Relaxed structures: R-3 Mo3Te4(01-12) on P42/nmc ZrO2(100)

1 cell of Mo3Te4(01-12) on 4 of ZrO2(100), with [01-1-1] along [010]; the film is strained by +1.2% and +1.1% in the plane and −0.8% along its normal. The learned potential PET-MAD placed the film on the substrate, for up to three pairs of terminations. DFT then relaxed up to 6 Å on each side of the interface, with the rest of the substrate held and the rest of the film rigid, and the same atoms of each slab alone.

The interface (18 Mo, 88 O, 24 Te and 44 Zr atoms), relaxed in r2SCAN+rVV10:
174
Lattice="7.1917 0 0 0 10.4024 0 0 0 50.4" pbc="T T F"
O 1.797 0.977 7.527
O 5.393 0.977 7.527
O 1.797 6.178 7.527
O 5.393 6.178 7.527
O 1.797 3.429 7.582
O 5.393 3.429 7.582
O 1.797 8.63 7.582
O 5.393 8.63 7.582
Zr 0 2.107 7.866
Zr 3.595 2.107 7.866
Zr 0 7.309 7.866
Zr 3.595 7.309 7.866
Zr 1.799 4.759 9.132
Zr 5.394 4.759 9.132
Zr 1.799 9.96 9.132
Zr 5.394 9.96 9.132
O 0.001 0.749 9.385
O 3.597 0.749 9.385
O 3.594 3.389 9.419
O 7.19 3.389 9.419
O 0.001 5.95 9.385
O 3.597 5.95 9.385
O 3.594 8.59 9.419
O 7.19 8.59 9.419
O 1.795 4.185 11.195
O 5.391 4.185 11.195
O 1.795 9.386 11.195
O 5.391 9.386 11.195
O 1.799 1.598 11.35
O 5.394 1.598 11.35
O 1.799 6.799 11.35
O 5.394 6.799 11.35
Zr 0.003 2.546 11.353
Zr 3.599 2.546 11.353
Zr 0.003 7.747 11.353
Zr 3.599 7.747 11.353
Zr 1.798 0 13.037
Zr 5.394 0 13.037
O 0 1.041 13.037
O 3.596 1.041 13.037
O 0 3.642 13.037
O 3.596 3.642 13.037
Zr 1.798 5.201 13.037
Zr 5.394 5.201 13.037
O 0 6.242 13.037
O 3.596 6.242 13.037
O 0 8.843 13.037
O 3.596 8.843 13.037
O 1.798 1.56 14.835
O 5.394 1.56 14.835
Zr 0 2.601 14.835
Zr 3.596 2.601 14.835
O 1.798 4.16 14.835
O 5.394 4.16 14.835
O 1.798 6.761 14.835
O 5.394 6.761 14.835
Zr 0 7.802 14.835
Zr 3.596 7.802 14.835
O 1.798 9.361 14.835
O 5.394 9.361 14.835
Zr 1.798 0 16.633
Zr 5.394 0 16.633
O 0 1.041 16.633
O 3.596 1.041 16.633
O 0 3.642 16.633
O 3.596 3.642 16.633
Zr 1.798 5.201 16.633
Zr 5.394 5.201 16.633
O 0 6.242 16.633
O 3.596 6.242 16.633
O 0 8.843 16.633
O 3.596 8.843 16.633
O 1.798 1.56 18.431
O 5.394 1.56 18.431
Zr 0 2.601 18.431
Zr 3.596 2.601 18.431
O 1.798 4.16 18.431
O 5.394 4.16 18.431
O 1.798 6.761 18.431
O 5.394 6.761 18.431
Zr 0 7.802 18.431
Zr 3.596 7.802 18.431
O 1.798 9.361 18.431
O 5.394 9.361 18.431
Zr 1.798 0 20.229
Zr 5.394 0 20.229
O 0 1.041 20.229
O 3.596 1.041 20.229
O 0 3.642 20.229
O 3.596 3.642 20.229
Zr 1.798 5.201 20.229
Zr 5.394 5.201 20.229
O 0 6.242 20.229
O 3.596 6.242 20.229
O 0 8.843 20.229
O 3.596 8.843 20.229
O 1.799 1.559 21.94
O 5.394 1.597 21.896
Zr 3.607 2.535 21.929
Zr 7.186 2.531 21.924
O 1.795 4.131 21.999
O 5.378 4.218 22.017
O 1.79 6.763 22.002
Zr 0.006 7.815 21.985
Zr 3.599 7.812 22.012
O 5.383 9.396 22.049
O 1.802 9.349 22.079
O 5.408 6.783 22.172
O 3.612 3.58 23.738
O 7.154 3.587 23.722
O 3.605 0.935 23.821
O 7.18 0.944 23.807
Zr 1.806 4.907 23.869
O 7.108 8.749 23.871
O 3.672 8.767 23.904
Zr 5.381 5.035 24.002
O 3.447 6.171 24.022
Zr 5.395 10.13 24.143
Zr 1.8 10.187 24.057
O 0.183 6.163 24.157
Zr 7.185 2.368 25.337
Zr 3.595 2.365 25.365
O 1.77 3.715 25.476
O 5.379 3.682 25.48
O 1.781 1.23 25.633
O 5.365 6.428 25.624
Zr 3.645 7.545 25.597
Zr 7.183 7.623 25.6
O 1.752 8.852 25.563
O 5.397 1.216 25.652
O 5.469 8.886 25.82
O 2.076 6.621 26.551
Te 6.851 4.828 27.7
Te 3.538 3.789 28.098
Mo 2 6.052 28.561
Te 0.838 8.427 29.352
Mo 1.171 3.717 29.547
Te 4.409 7.149 29.572
Mo 7.057 5.95 30.196
Mo 3.492 4.747 30.626
Te 6.098 3.426 31.044
Te 2.566 2.123 31.18
Mo 2.135 6.924 31.268
Mo 1.231 4.53 32.058
Te 6.67 0.15 32.453
Te 6.981 6.779 32.792
Te 3.197 9.137 32.822
Te 3.527 5.445 33.22
Mo 1.778 1.005 33.652
Mo 0.822 9.025 34.278
Te 0.553 3.368 34.605
Te 4.12 1.994 34.694
Mo 6.735 0.827 35.103
Mo 3.142 9.876 35.483
Te 5.755 8.714 35.896
Te 2.138 7.344 35.991
Mo 1.871 1.682 36.314
Mo 0.907 9.708 36.935
Te 6.251 5.372 37.233
Te 6.631 1.52 37.738
Te 2.843 4.019 37.654
Te 3.22 0.168 38.141
Mo 1.353 6.244 38.474
Mo 0.419 3.834 39.058
Te 0.143 8.604 39.473
Te 3.723 7.225 39.583
Mo 6.314 5.987 39.915
Mo 2.679 4.657 40.311
Te 5.291 3.472 40.689
Te 1.589 2.189 40.905
Mo 1.468 6.828 41.115
Mo 0.436 4.538 41.713
Te 6.316 6.78 42.561
Te 2.75 5.317 42.991

The strained slab of R-3 Mo3Te4(01-12) alone (18 Mo and 24 Te atoms), relaxed in r2SCAN+rVV10:
42
Lattice="7.1917 0 0 0 10.4024 0 0 0 28.8" pbc="T T F"
Te 6.795 5.36 6.728
Te 3.213 4.123 7.028
Mo 1.875 6.304 7.968
Mo 0.932 3.909 8.562
Te 0.634 8.573 8.748
Te 4.229 7.255 8.963
Mo 6.827 6.069 9.412
Mo 3.234 4.779 9.737
Te 5.851 3.488 10.001
Te 2.256 2.178 10.167
Mo 1.891 6.959 10.597
Mo 0.984 4.506 11.182
Te 6.452 0.185 11.557
Te 2.985 9.212 11.935
Te 6.736 6.72 12.055
Te 3.303 5.388 12.376
Mo 1.559 1.049 12.756
Mo 0.603 9.069 13.383
Te 0.334 3.412 13.709
Te 3.902 2.038 13.798
Mo 6.517 0.872 14.207
Mo 2.923 9.92 14.588
Te 5.537 8.758 15
Te 1.919 7.388 15.095
Mo 1.652 1.726 15.418
Mo 0.689 9.752 16.039
Te 6.032 5.417 16.337
Te 6.412 1.564 16.843
Te 2.624 4.063 16.758
Te 3.001 0.212 17.245
Mo 1.134 6.288 17.578
Mo 0.2 3.878 18.162
Te 7.116 8.648 18.577
Te 3.504 7.269 18.687
Mo 6.095 6.031 19.019
Mo 2.46 4.702 19.415
Te 5.072 3.516 19.794
Te 1.371 2.234 20.009
Mo 1.249 6.872 20.22
Mo 0.218 4.582 20.818
Te 6.098 6.825 21.666
Te 2.532 5.361 22.096
